Relaxed crystal structures

K4OBr2 (I4/mmm), relaxed in PBE:
{"group": "I4/mmm", "cell": {"a": 5.227, "c": 16.75}, "sites": [["K", "4c", 0, 0.5, 0], ["K", "4e", 0, 0, 0.1541], ["O", "2a", 0, 0, 0], ["Br", "4e", 0, 0, 0.355]]}

K3TaTe4 (I-43m), relaxed in PBE:
{"group": "I-43m", "cell": {"a": 8.655}, "sites": [["K", "6b", 0, 0.5, 0.5], ["Ta", "2a", 0, 0, 0], ["Te", "8c", 0.1762, 0.1762, 0.1762]]}
